Relaxed structures: amorphous Ti47Ba21Zr18Nb14 oxide

A learned potential made each cell by melting and quenching, and DFT then relaxed it at 0 K.

A cell of the glass, with its volume free (Ba7Nb4O63Ti16Zr7), relaxed in r2SCAN+rVV10:
97
Lattice="10.8895 0 0 0 10.8895 0 0 0 10.8895" pbc="T T T"
Ba 7.836 5.678 0.151
O 9.31 9.843 0.425
O 3.916 9.06 0.506
O 6.499 9.461 0.519
O 0.42 2.699 0.899
O 2.128 5.064 0.909
Ti 10.843 8.795 0.9
Zr 9.752 0.941 1.101
O 8.645 2.638 1.11
O 0.844 10.406 1.138
O 9.169 7.401 1.338
Zr 4.623 10.843 1.35
O 3.02 1.12 1.506
O 0.877 7.247 1.613
Ti 7.032 2.992 1.826
Zr 7.896 8.986 1.976
Ti 1.076 4.065 2.055
O 5.842 1.615 2.171
O 8.229 0.132 2.434
Ba 3.797 7.047 2.533
O 6.871 4.635 2.557
O 10.468 4.914 2.64
O 6.593 7.485 2.573
Zr 1.71 0.43 2.899
Ti 10.182 6.764 2.869
O 10.144 8.924 2.88
O 10.507 0.817 3.01
O 3.248 9.823 3.047
O 5.759 10.221 2.963
O 1.454 2.531 3.294
O 2.202 4.819 3.545
Ti 6.891 0.74 3.615
O 7.675 2.569 3.66
O 8.764 6.666 4.066
O 7.82 9.164 4.107
O 0.396 7.009 4.402
Ti 6.79 7.616 4.42
Zr 9.683 10.112 4.418
O 3.145 1.043 4.51
Ti 7.285 4.327 4.486
Ti 4.435 10.1 4.488
O 5.187 8.43 4.718
Nb 2.619 2.924 4.803
O 4.212 3.724 4.877
O 6.162 5.758 4.912
O 0.785 10.689 4.908
O 5.704 0.652 5.101
Ba 10.182 2.547 5.117
Ti 1.71 5.851 5.076
O 8.306 0.67 5.258
O 3.324 6.351 5.534
O 8.806 4.643 5.696
O 6.449 3.348 5.78
O 1.38 4.156 5.798
O 3.23 9.632 5.849
Zr 9.709 6.934 5.975
O 9.91 8.892 6.048
O 7.607 7.556 6.283
Nb 2.004 0.106 6.401
O 1.728 1.986 6.382
Ti 6.947 1.371 6.485
Zr 4.999 4.864 6.472
O 0.732 6.218 6.81
O 8.247 2.333 7.472
O 5.172 6.655 7.521
O 6.709 10.792 7.501
O 3.356 4.302 7.55
Ti 8.753 4.37 7.627
O 3.534 0.55 7.746
Ba 2.779 7.859 7.701
Ti 1.481 4.544 7.818
Ti 6.965 6.785 7.809
O 1.03 10.27 7.758
O 10.547 3.851 7.875
O 6.812 4.837 7.95
O 9.004 6.187 7.886
O 5.762 2.121 8.183
Ti 5.075 0.237 8.544
Ba 9.105 9.883 8.62
O 4.79 9.22 8.799
O 1.927 5.855 9.179
O 1.521 3.239 9.3
O 7.143 7.759 9.348
Nb 7.223 2.429 9.416
O 8.707 3.717 9.511
Ba 1.991 0.641 9.948
O 10.304 1.403 9.917
Ti 10.656 3.198 9.934
O 7.646 0.834 10.03
Ba 3.95 4.172 10.129
O 0.4 8.057 10.158
O 4.726 0.669 10.277
Nb 5.388 8.341 10.362
O 10.541 5.11 10.645
Ti 0.962 6.268 10.721
O 5.038 6.583 10.827
O 6.329 3.361 10.864

A cell of the glass, with its volume free (Ba7Nb6O64Ti16Zr5), relaxed in r2SCAN+rVV10:
98
Lattice="11.1106 0 0 0 11.1106 0 0 0 11.1106" pbc="T T T"
Ti 9.341 6.041 0.036
Zr 5.74 6.161 0.337
O 1.321 1.38 0.417
Nb 5.928 2.439 0.446
Ti 2.814 6.264 0.451
O 9.694 7.795 0.586
O 1.977 4.605 0.7
O 5.792 4.262 0.868
O 4.002 2.247 0.965
O 2.465 9.88 1.093
O 9.565 1.37 1.18
Ti 9.27 3.288 1.182
O 6.032 9.357 1.212
O 1.149 7.476 1.464
Ti 2.475 2.996 1.593
O 4.106 6.712 1.643
Zr 8.014 8.616 1.574
O 6.547 1.191 1.678
O 9.237 5.248 1.73
O 11.084 3.19 1.887
O 6.958 6.902 1.862
Ti 0.154 1.308 2.193
O 0.023 10.393 2.165
Nb 1.357 9.218 2.534
Ba 4.467 11.004 2.498
O 8.079 3.074 2.588
Zr 8.36 0.942 2.815
O 1.965 1.667 2.926
O 8.108 10.085 2.893
O 2.958 3.976 3.037
O 8.978 7.53 3.191
Ba 0.449 5.481 3.27
Nb 8.088 5.868 3.458
O 6.378 4.856 3.573
O 10.235 1.17 3.699
O 2.516 9.945 3.793
O 4.836 2.271 3.961
O 0.692 8.053 4.025
Nb 6.455 3.038 4.284
Ba 4.35 6.397 4.326
O 9.196 4.807 4.418
Ti 2.764 2.667 4.47
O 7.612 1.529 4.62
O 5.035 9.952 4.864
O 1.191 3.464 4.987
O 7.322 6.778 5.118
Ba 8.87 9.145 5.171
O 2.764 0.971 5.536
Ti 3.498 10.166 5.543
O 1.805 6.092 5.632
O 3.592 3.925 5.674
Ti 1.06 7.903 5.826
Ba 9.937 2.637 5.911
O 2.849 8.427 5.914
O 6.415 3.629 6.02
O 10.293 7.048 6.128
O 0.155 9.624 6.237
Ti 1.851 4.504 6.55
Ti 7.183 6.493 6.891
O 5.458 6.012 7.038
O 1.428 2.567 7.331
Zr 4.83 3.922 7.415
O 7.332 8.254 7.393
O 3.763 10.542 7.428
Ti 2.435 1.123 7.454
O 4.454 1.924 7.534
O 0.226 4.937 7.518
Ti 10.427 6.507 7.804
O 8.561 5.611 7.893
O 0.873 7.846 7.866
O 9.318 10.638 7.941
O 3.023 4.725 7.997
Ti 11.086 9.614 8.032
O 8.93 2.8 8.26
Ba 3.665 7.58 8.314
O 1.192 11.02 8.302
O 9.627 8.243 8.65
Ti 4.771 0.464 8.726
Nb 8.124 9.454 8.713
O 6.333 10.369 8.758
O 6.265 3.997 8.896
O 3 1.257 9.321
Nb 8.093 3.977 9.277
Ba 0.96 3.515 9.672
O 5.687 1.509 9.981
O 10.862 6.35 9.972
O 5.689 7.814 10.066
O 0.411 9.6 10.15
O 4.132 10.294 10.171
O 2.155 7.515 10.329
O 4.047 5.737 10.379
O 7.695 5.887 10.455
Zr 2.036 10.94 10.481
O 9.746 4.207 10.58
O 7.896 9.441 10.608
Ti 5.808 9.494 10.559
Ti 0.426 7.893 10.81
O 7.781 2.906 10.943

A cell of the glass, with its volume free (Ba8Nb4O66Ti17Zr7), relaxed in r2SCAN+rVV10:
102
Lattice="11.0912 0 0 0 11.0912 0 0 0 11.0912" pbc="T T T"
Ba 1.065 4.446 0.368
O 5.896 5.907 0.364
O 5.055 3.165 0.691
Ti 4.168 1.561 0.761
O 8.019 1.705 0.896
Ba 5.748 8.549 1.038
Zr 9.088 9.496 0.964
O 10.334 2.784 1.11
O 10.259 0.013 1.163
Zr 4.361 5.038 1.358
O 10.026 5.653 1.407
O 8.316 7.568 1.395
Ba 1.579 8.759 1.637
Zr 8.593 3.731 1.745
O 2.993 1.018 1.993
O 3.52 6.894 2.014
O 5.484 0.643 2.054
Ti 7.233 1.022 2.407
O 2.923 3.911 2.506
O 7.762 10.168 2.521
O 7.874 5.436 2.725
Ti 9.263 6.843 2.927
O 9.993 8.723 2.905
O 4.167 9.378 3.02
O 7.216 2.792 3.116
O 1.846 10.586 3.332
Ti 3.863 0.034 3.392
Ba 0.693 1.894 3.362
O 4.999 5.197 3.428
O 9.698 3.575 3.463
O 8.824 0.959 3.75
O 10.996 6.231 3.691
O 6.048 7.578 3.703
Zr 3.939 7.259 3.945
Ti 9.322 10.236 3.902
O 4.346 2.012 4.025
Ti 3.725 3.76 4.153
Zr 6.809 5.631 4.413
O 1.94 8.129 4.501
O 8.439 7.052 4.612
O 5.705 11.032 4.626
Nb 8.649 2.751 4.849
O 2.801 5.774 4.846
O 10.88 10.667 4.778
Zr 6.365 9.168 4.956
Ti 1.51 9.906 4.994
O 2.36 3.173 5.244
Nb 0.923 6.414 5.189
O 8.412 9.638 5.313
O 3.109 11 5.266
O 7.918 4.365 5.548
Ti 5.502 1.641 5.563
O 5.328 3.647 5.578
O 4.551 8.465 5.594
O 10.066 2.419 5.945
O 7.27 1.769 5.952
O 5.642 6.157 6.155
O 10.945 7.635 6.215
O 0.691 4.891 6.287
Ti 8.97 7.732 6.533
O 6.869 8.38 6.898
O 1.362 10.272 6.87
Ti 2.054 3.673 6.991
O 4.591 1.288 7.075
Ti 3.016 0.103 7.153
Ti 5.622 4.622 7.151
Ba 9.81 0.22 7.264
O 8.674 6.278 7.281
Zr 4.903 7.8 7.504
O 1.739 1.958 7.601
O 3.832 4.161 7.595
O 3.967 9.697 7.692
O 2.968 7.051 8.013
Ba 9.705 4.126 8.056
O 9.231 8.85 8.067
O 7.297 10.789 8.074
O 6.845 4.13 8.458
O 1.686 4.583 8.66
O 5.236 5.99 8.701
Ba 0.79 8.455 8.776
Ti 7.475 9.247 8.767
Ti 3.251 5.498 8.919
O 2.702 0.091 9.053
Ba 6.425 1.69 9.319
O 5.591 8.753 9.297
O 8.916 1.654 9.402
Ti 1.559 1.549 9.477
Ti 4.027 9.947 9.644
O 10.651 6 9.74
O 7.799 7.012 9.781
O 0.227 0.253 9.884
O 0.14 2.707 9.869
Ti 6.768 5.534 9.922
O 3.022 8.9 10.59
O 7.848 9.805 10.562
O 4.781 0.177 10.694
O 2.718 2.187 10.701
O 3.285 5.443 10.736
Nb 10.019 1.43 10.849
O 8.238 4.694 10.847
Nb 9.388 6.556 10.912
O 10.419 8.244 11.079

A cell of the glass, with its volume free (Ba7Nb6O66Ti16Zr6), relaxed in r2SCAN+rVV10:
101
Lattice="11.0397 0 0 0 11.0397 0 0 0 11.0397" pbc="T T T"
O 5.051 4.403 0.334
Ti 1.345 7.531 0.354
O 4.79 1.739 0.705
O 9.812 5.376 0.746
O 0.066 8.964 0.686
O 1.355 1.974 0.85
Ba 9.348 2.212 0.764
Zr 1.313 10.659 0.927
Ti 5.909 6.134 1.058
O 3.899 6.685 1.107
O 8.523 8.365 1.151
O 2.441 8.827 1.314
Ti 6.806 9.187 1.321
O 4.983 10.074 1.484
O 2.775 3.92 1.643
O 10.504 0.155 1.709
O 7.552 5.938 1.749
Ti 4.939 3.228 1.836
O 1.277 6.382 2.03
Ti 3.148 5.684 2.425
O 5.805 7.858 2.394
Ti 4.031 8.644 2.353
O 7.745 10.325 2.431
O 2.468 0.313 2.505
O 6.649 3.126 2.451
Zr 9.7 9.515 2.455
Ti 2.302 2.08 2.571
Zr 9.435 5.53 2.724
O 5.041 5.104 2.78
O 10.192 3.644 3.017
O 10.029 7.46 3.145
O 4.042 2.392 3.262
O 0.813 9.151 3.278
O 3.022 7.154 3.598
Nb 0.934 7.392 3.708
Ba 5.875 0.458 3.861
Ti 6.506 4.314 3.947
O 4.021 9.48 3.897
O 1.2 2.083 4.034
O 2.457 4.643 4.161
O 7.967 5.305 4.217
O 11.003 5.645 4.452
O 9.752 10.026 4.519
Nb 0.263 3.707 4.633
O 6.789 2.812 4.976
Ba 2.032 10.591 5.101
O 7.21 9.223 5.281
O 5.225 4.759 5.41
O 1.226 7.781 5.576
Ba 5.1 7.761 5.58
Nb 3.211 4.33 5.832
O 10.138 3.397 5.917
Nb 8.708 9.894 6.037
O 4.733 10.894 6.133
O 1.647 3.473 6.336
O 4.189 2.661 6.521
Ba 9.296 6.145 6.474
Ti 6.137 3.373 6.587
O 9.047 0.679 6.674
O 3.094 5.908 6.812
O 7.488 4.472 7.078
O 9.569 8.727 7.202
Ti 1.749 7.474 7.26
Ti 4.565 1.016 7.368
O 6.492 1.706 7.397
O 3.268 8.465 7.504
O 2.74 0.299 7.812
O 0.927 9.057 7.936
O 7.192 10.205 7.892
Ba 0.359 1.883 8.028
O 0.666 6.056 7.965
O 6.091 7.518 8.045
Ti 8.146 0.92 8.227
O 5.512 3.948 8.574
O 8.905 2.5 8.785
Nb 2.618 9.823 8.989
Zr 7.635 4.116 9.071
O 9.232 5.439 9.112
Nb 6.569 8.907 9.101
O 4.914 1.151 9.294
Zr 10.33 9.232 9.261
O 9.33 10.979 9.31
Ba 4.146 6.163 9.351
O 4.672 9.601 9.366
O 8.42 8.323 9.5
Ti 0.039 5.472 9.576
O 3.109 3.27 9.818
O 0.864 10.578 9.826
O 0.248 3.604 9.938
O 2.276 8.032 9.898
Ti 5.136 2.871 10.048
O 10.719 7.261 10.183
O 6.925 2.707 10.404
O 6.958 5.554 10.364
O 1.631 5.585 10.671
O 3.054 10.779 10.697
O 6.706 10.334 10.755
Ti 4.909 11.02 10.845
Zr 8.538 6.742 10.865
Ti 1.85 3.618 10.962
O 6.284 7.744 10.964

A cell of the glass, with its volume free (Ba8Nb4O64Ti17Zr6), relaxed in r2SCAN+rVV10:
99
Lattice="11.0977 0 0 0 11.0977 0 0 0 11.0977" pbc="T T T"
O 8.294 2.422 0.222
O 2.541 9.259 0.282
O 9.929 7.217 0.412
Zr 3.369 7.423 0.45
O 8.177 10.853 0.491
O 0.151 4.883 0.581
Nb 9.077 9.159 0.63
O 10.788 1.713 0.728
Ti 6.616 2.192 0.914
Ba 5.526 10.104 0.934
O 5.467 3.626 0.98
O 2.148 3.172 1.158
O 1.439 6.904 1.2
O 3.535 5.445 1.27
Nb 1.756 4.973 1.811
O 8.707 4.795 1.861
Ti 10.003 5.919 1.897
O 7.86 8.555 2.019
O 4.562 7.844 2.072
Ti 4.077 3.257 2.239
Ba 6.408 5.937 2.338
O 10.083 9.735 2.272
O 6.853 1.394 2.461
O 3.951 1.567 2.457
Ba 1.403 0.18 2.554
O 0.286 5.332 3.096
O 9.631 7.063 3.348
O 3.475 9.956 3.286
O 2.657 4.164 3.379
O 5.278 3.787 3.593
Ti 8.997 9 3.568
Ti 3.851 8.339 3.745
Ba 8.936 2.603 3.787
O 0.444 2.188 4.02
O 2.269 7.369 4.288
O 8.073 10.18 4.439
Ba 5.457 0.413 4.513
O 4.818 6.286 4.714
Zr 0.126 6.723 4.711
O 7.497 4.847 4.848
O 5.192 8.801 4.941
O 10.537 8.841 4.937
Zr 1.77 3.12 5.012
Ti 5.623 4.26 5.307
O 1.214 5.082 5.414
O 3.156 1.613 5.475
O 7.485 7.456 5.617
O 6.471 2.632 5.835
Zr 3.028 5.972 5.779
O 1.611 10.66 5.786
O 3.851 4.123 5.931
O 9.876 6.077 6.007
Ti 5.758 7.396 6.039
Ti 0.525 9.383 6.299
O 9.174 1.51 6.421
Nb 8.151 5.62 6.513
O 1.036 7.579 6.651
O 6.036 5.546 6.847
O 4.152 10.391 6.945
Nb 2.92 0.619 7.035
O 0.968 2.752 6.966
Ba 8.213 9.64 7.091
Ti 7.564 2.212 7.229
O 3.743 7.356 7.175
O 8.507 3.948 7.348
O 6.696 0.546 7.528
O 10.631 10.233 7.523
Zr 10.677 1.274 7.744
O 2.312 5.388 7.717
O 6.072 8.281 7.772
O 4.033 1.73 8.24
O 8.067 6.604 8.27
Ti 1.973 7.23 8.263
O 1.511 0.429 8.373
Ti 1.092 4.055 8.424
Ti 4.478 9 8.449
O 2.576 9.034 8.593
O 6.607 2.719 8.79
Ti 5.583 1.086 8.937
O 9.148 0.973 9.057
O 0.064 5.488 9.099
Ba 4.593 4.494 9.158
O 11.012 2.708 9.314
O 0.505 8.079 9.446
O 5.087 10.36 9.408
Ti 6.808 7.315 9.474
O 2.243 3.515 9.648
Ba 8.794 4.495 9.942
O 2.366 6.474 9.979
O 4.803 7.813 10.011
Zr 1.347 10.053 9.98
O 7.784 8.59 10.322
O 6.634 5.915 10.51
Ti 0.46 6.605 10.558
O 5.675 1.215 10.813
O 10.528 10.215 10.765
O 1.926 0.75 10.905
Ti 9.378 0.983 10.87
Ti 1.185 2.348 10.862

A cell of the glass, with its volume free (Ba7Nb6O66Ti16Zr6), relaxed in r2SCAN+rVV10:
101
Lattice="11.1192 0 0 0 11.1192 0 0 0 11.1192" pbc="T T T"
O 6.856 6.616 0.036
Ba 10.8 8.872 0.242
O 10.751 4.786 0.394
Ti 7.31 8.263 0.474
O 2.133 9.644 0.474
Ti 2.056 0.417 0.716
O 0.168 0.509 0.655
O 6.269 2.095 0.736
O 8.265 10.649 0.666
Ti 3.928 9.147 0.751
O 2.53 2.312 0.864
O 1.463 6.615 1.097
O 4.132 10.982 1.084
O 9.246 2.641 1.198
Ti 7.601 3.426 1.206
Zr 6.235 0.181 1.388
O 5.939 9.16 1.376
O 8.332 5.037 1.744
O 3.878 5.297 1.717
Zr 9.537 0.669 1.82
O 8.631 8.025 1.767
Ti 10.114 4.773 2.223
O 3.74 8.021 2.309
Nb 2.692 6.475 2.514
O 1.951 0.334 2.832
O 7.759 0.964 2.801
O 6.591 3.497 2.923
O 10.383 10.061 2.908
O 0.872 4.002 3.112
Ba 6.234 6.069 3.079
O 10.29 6.304 3.091
O 5.323 0.952 3.179
Ba 3.5 3.011 3.161
O 10.593 1.543 3.354
Ti 9.076 8.336 3.538
Ti 0.53 0.003 3.841
Ti 6.659 1.984 3.927
O 9.604 3.955 3.906
O 1.644 7.262 3.974
O 7.816 9.499 4.023
O 3.594 5.632 4.237
Ba 3.947 10.057 4.16
Ti 0.089 3.051 4.406
O 8.166 6.95 4.554
O 10.424 8.035 4.902
O 1.43 9.931 5.027
Zr 9.827 5.78 5.139
O 0.652 1.299 5.344
O 5.318 2.657 5.284
O 7.644 1.583 5.599
O 1.899 3.386 5.606
Nb 1.077 8.172 5.552
O 5.761 10.852 5.807
Ti 3.822 6.321 5.884
O 5.613 6.446 5.878
Zr 7.72 10.196 5.932
O 8.067 4.85 5.96
O 3.548 0.939 6.109
O 10.628 3.942 6.137
O 3.099 7.997 6.126
O 9.717 10.452 6.097
O 0.65 6.201 6.32
Ti 7.337 6.663 6.613
Nb 5.693 1.453 6.666
Nb 1.979 1.634 6.682
O 7.276 8.453 6.736
Zr 8.631 3.157 6.936
O 9.316 6.735 7.03
Ti 1.411 4.53 7.062
O 3.069 5.327 7.254
O 0.43 8.515 7.417
Ti 10.538 11.079 7.546
O 1.287 0.144 7.649
O 10.011 1.682 7.568
O 6.781 2.744 7.785
O 7.332 11.072 7.849
O 1.883 2.902 8.162
Nb 10.833 6.882 8.2
O 4.812 1.255 8.324
O 6.908 6.074 8.368
Ba 3.518 10.021 8.504
O 0.416 5.094 8.625
O 8.929 4.209 8.654
O 9.911 10.484 9.171
Ti 8.07 5.51 9.629
Nb 7.969 10.757 9.589
Zr 6.224 2.121 9.743
O 9.545 6.717 9.679
O 0.955 7.318 9.705
O 8.248 1.514 9.892
O 2.387 0.869 10.03
Ba 10.625 2.546 9.996
Ba 4.615 5.827 9.979
O 7.792 8.869 9.954
O 4.527 3.225 10.076
Ti 2.855 2.704 10.232
O 6.136 0.067 10.306
O 4.284 8.405 10.327
O 2.246 4.5 10.377
O 7.174 4.063 10.585
Ti 0.935 5.676 10.648
